Relaxed point defects in Li3BS3 (Pnma)

Each is one defect in a periodic cell, named by the atoms that it adds and removes. Nearby atoms may have rearranged, and its site needn't be the most stable one. Unless it was free, the lattice is the bulk crystal's, which may come from another functional.

One interstitial Li atom (B8Li25S24, net moment 1 μB), relaxed in r2SCAN+rVV10 with the lattice free:
57
Lattice="-8.0556 -0.0371 -6.0585 8.1241 0.0739 -6.15 0.0345 -9.9799 -18.2824" pbc="T T T"
Li -1.077 -9.684 -28.364
S 3.451 -8.977 -25.954
S -0.681 -8.99 -25.901
Li 5.432 -9.901 -24.97
Li 0.177 -7.254 -24.089
Li -5.194 -9.867 -23.727
Li 2.702 -9.805 -23.662
Li -1.383 -9.579 -23.53
S 2.484 -7.338 -23.428
S -1.546 -7.439 -22.369
Li 4.142 -7.33 -21.666
Li -3.893 -7.529 -21.6
B -0.905 -7.517 -20.655
S 3.371 -8.948 -19.942
S 3.534 -5.808 -19.868
S -0.538 -5.944 -19.787
S -0.644 -9.074 -19.734
B -4.958 -7.445 -18.976
B 3.149 -7.383 -19.023
Li -2.551 -4.917 -18.834
Li 0.132 -7.409 -17.998
Li 2.718 -4.959 -17.67
S 2.492 -7.41 -17.32
S 0.653 -4.047 -16.884
S -3.419 -4.008 -16.673
S -1.624 -7.371 -16.251
Li 6.758 -4.995 -15.868
Li -1.295 -4.899 -15.869
B 0.644 -2.448 -15.882
Li 1.433 -4.799 -14.708
B -0.987 -7.405 -14.54
Li -6.669 -4.917 -14.547
S 1.634 -2.424 -14.258
S 3.486 -5.862 -13.81
S -0.569 -5.859 -13.672
S -2.345 -2.404 -13.088
Li -2.601 -4.854 -12.773
Li 0.088 -2.448 -12.469
Li 2.655 -4.945 -11.646
B 5.062 -2.404 -11.458
B -2.983 -2.416 -11.364
S 0.609 -4.01 -10.683
S 0.849 -0.861 -10.741
S -3.374 -4.007 -10.574
S -3.251 -0.841 -10.455
B 1.027 -2.444 -9.836
Li 6.871 -1.042 -9.076
Li -4.211 -2.683 -8.757
Li 3.995 -2.424 -8.825
Li 1.387 -0.056 -8.444
S 1.66 -2.457 -8.122
Li -2.759 -0.318 -7.921
S -2.422 -2.518 -7.025
Li -0.016 -2.488 -6.337
S 0.584 -0.831 -4.644
S -3.266 -0.912 -4.385
Li 1.348 -0.074 -2.437
